Relaxed structures: Pb5GeO8

Biaxial strain was applied to Pb5GeO8 in the (001) plane. Positive strain is tensile. Indices refer to the conventional cell of the ordered crystal (P-1). The atoms and the rest of the lattice relaxed, so that the only stress is the imposed one.

Pb5GeO8 (P-1), -2% biaxial strain in the (001) plane, relaxed in r2SCAN+rVV10 (VASP):
{"group": "P-1", "cell": {"a": 5.125, "b": 5.349, "c": 8.185, "alpha": 103.18, "beta": 90.53, "gamma": 90.09}, "sites": [["Ge", "1a", 0, 0, 0], ["O", "2i", 0.1621, 0.0033, 0.7955], ["O", "2i", 0.1652, 0.3216, 0.1042], ["O", "2i", 0.2801, 0.8434, 0.092], ["O", "2i", 0.3816, 0.4713, 0.7449], ["Pb", "1e", 0.5, 0.5, 0], ["Pb", "2i", 0.0205, 0.675, 0.3092], ["Pb", "2i", 0.4662, 0.1593, 0.3109]]}

Pb5GeO8 (P-1), -2% biaxial strain in the (001) plane, relaxed in rev-vdW-DF2 (VASP):
{"group": "P-1", "cell": {"a": 5.186, "b": 5.423, "c": 8.193, "alpha": 102.79, "beta": 90.38, "gamma": 90.15}, "sites": [["Ge", "1a", 0, 0, 0], ["O", "2i", 0.1632, 0.003, 0.7946], ["O", "2i", 0.1695, 0.3172, 0.1064], ["O", "2i", 0.2751, 0.8386, 0.0936], ["O", "2i", 0.3828, 0.4707, 0.7423], ["Pb", "1e", 0.5, 0.5, 0], ["Pb", "2i", 0.0201, 0.6737, 0.3088], ["Pb", "2i", 0.4643, 0.158, 0.3105]]}

Pb5GeO8 (P-1), -1% biaxial strain in the (001) plane, relaxed in r2SCAN+rVV10 (VASP):
{"group": "P-1", "cell": {"a": 5.177, "b": 5.403, "c": 8.101, "alpha": 103.17, "beta": 90.49, "gamma": 90.09}, "sites": [["Ge", "1a", 0, 0, 0], ["O", "2i", 0.1634, 0.0033, 0.7949], ["O", "2i", 0.1697, 0.3176, 0.1059], ["O", "2i", 0.2753, 0.8389, 0.0928], ["O", "2i", 0.3784, 0.4729, 0.7444], ["Pb", "1e", 0.5, 0.5, 0], ["Pb", "2i", 0.0203, 0.6751, 0.309], ["Pb", "2i", 0.4664, 0.1593, 0.3106]]}

Pb5GeO8 (P-1), -1% biaxial strain in the (001) plane, relaxed in rev-vdW-DF2 (VASP):
{"group": "P-1", "cell": {"a": 5.239, "b": 5.479, "c": 8.11, "alpha": 102.92, "beta": 90.34, "gamma": 90.15}, "sites": [["Ge", "1a", 0, 0, 0], ["O", "2i", 0.1632, 0.0023, 0.7934], ["O", "2i", 0.1732, 0.3143, 0.1077], ["O", "2i", 0.2715, 0.8354, 0.0941], ["O", "2i", 0.3802, 0.4715, 0.7415], ["Pb", "1e", 0.5, 0.5, 0], ["Pb", "2i", 0.0197, 0.6741, 0.3088], ["Pb", "2i", 0.4651, 0.1584, 0.3103]]}

Pb5GeO8 (P-1), +1% biaxial strain in the (001) plane, relaxed in r2SCAN+rVV10 (VASP):
{"group": "P-1", "cell": {"a": 5.281, "b": 5.512, "c": 7.938, "alpha": 103.27, "beta": 90.34, "gamma": 90.09}, "sites": [["Ge", "1a", 0, 0, 0], ["O", "2i", 0.1628, 0.0018, 0.7921], ["O", "2i", 0.176, 0.3119, 0.1076], ["O", "2i", 0.2689, 0.8332, 0.0933], ["O", "2i", 0.3747, 0.4748, 0.7428], ["Pb", "1e", 0.5, 0.5, 0], ["Pb", "2i", 0.0189, 0.6742, 0.3086], ["Pb", "2i", 0.4676, 0.1584, 0.3099]]}

Pb5GeO8 (P-1), +1% biaxial strain in the (001) plane, relaxed in rev-vdW-DF2 (VASP):
{"group": "P-1", "cell": {"a": 5.345, "b": 5.589, "c": 7.929, "alpha": 103.2, "beta": 90.24, "gamma": 90.15}, "sites": [["Ge", "1a", 0, 0, 0], ["O", "2i", 0.1608, 0.9999, 0.7894], ["O", "2i", 0.1787, 0.3099, 0.109], ["O", "2i", 0.2667, 0.8312, 0.0943], ["O", "2i", 0.3769, 0.4724, 0.7388], ["Pb", "1e", 0.5, 0.5, 0], ["Pb", "2i", 0.0184, 0.6735, 0.3091], ["Pb", "2i", 0.4673, 0.1582, 0.3103]]}

Pb5GeO8 (P-1), +2% biaxial strain in the (001) plane, relaxed in r2SCAN+rVV10 (VASP):
{"group": "P-1", "cell": {"a": 5.333, "b": 5.567, "c": 7.85, "alpha": 103.38, "beta": 90.28, "gamma": 90.09}, "sites": [["Ge", "1a", 0, 0, 0], ["O", "2i", 0.1614, 0.0004, 0.79], ["O", "2i", 0.1785, 0.3098, 0.108], ["O", "2i", 0.2667, 0.8314, 0.0933], ["O", "2i", 0.3734, 0.475, 0.7415], ["Pb", "1e", 0.5, 0.5, 0], ["Pb", "2i", 0.0183, 0.6738, 0.3087], ["Pb", "2i", 0.4686, 0.1581, 0.3097]]}

Pb5GeO8 (P-1), +2% biaxial strain in the (001) plane, relaxed in rev-vdW-DF2 (VASP):
{"group": "P-1", "cell": {"a": 5.397, "b": 5.645, "c": 7.832, "alpha": 103.41, "beta": 90.37, "gamma": 90.16}, "sites": [["Ge", "1a", 0, 0, 0], ["O", "2i", 0.1579, 0.998, 0.7867], ["O", "2i", 0.1815, 0.3083, 0.1094], ["O", "2i", 0.2654, 0.8298, 0.0943], ["O", "2i", 0.3745, 0.472, 0.7368], ["Pb", "1e", 0.5, 0.5, 0], ["Pb", "2i", 0.0193, 0.6736, 0.3095], ["Pb", "2i", 0.47, 0.1584, 0.3105]]}

Pb5GeO8 (P-1), +2% biaxial strain in the (001) plane, other dimensions held, relaxed in r2SCAN+rVV10 (VASP):
{"group": "P-1", "cell": {"a": 5.334, "b": 5.567, "c": 8.03, "alpha": 103.46, "beta": 90.43, "gamma": 90.09}, "sites": [["Ge", "1a", 0, 0, 0], ["O", "2i", 0.1627, 0.001, 0.7953], ["O", "2i", 0.1793, 0.3097, 0.1071], ["O", "2i", 0.2658, 0.8312, 0.0927], ["O", "2i", 0.3721, 0.4755, 0.7474], ["Pb", "1e", 0.5, 0.5, 0], ["Pb", "2i", 0.0184, 0.6747, 0.3031], ["Pb", "2i", 0.4695, 0.1588, 0.3042]]}

Pb5GeO8 (P-1), +2% biaxial strain in the (001) plane, other dimensions held, relaxed in rev-vdW-DF2 (VASP):
{"group": "P-1", "cell": {"a": 5.398, "b": 5.645, "c": 8.031, "alpha": 103.3, "beta": 90.31, "gamma": 90.15}, "sites": [["Ge", "1a", 0, 0, 0], ["O", "2i", 0.1605, 0.9998, 0.7929], ["O", "2i", 0.1818, 0.3078, 0.1082], ["O", "2i", 0.2642, 0.8293, 0.0935], ["O", "2i", 0.3741, 0.4739, 0.7437], ["Pb", "1e", 0.5, 0.5, 0], ["Pb", "2i", 0.018, 0.6733, 0.3031], ["Pb", "2i", 0.4695, 0.1578, 0.3041]]}
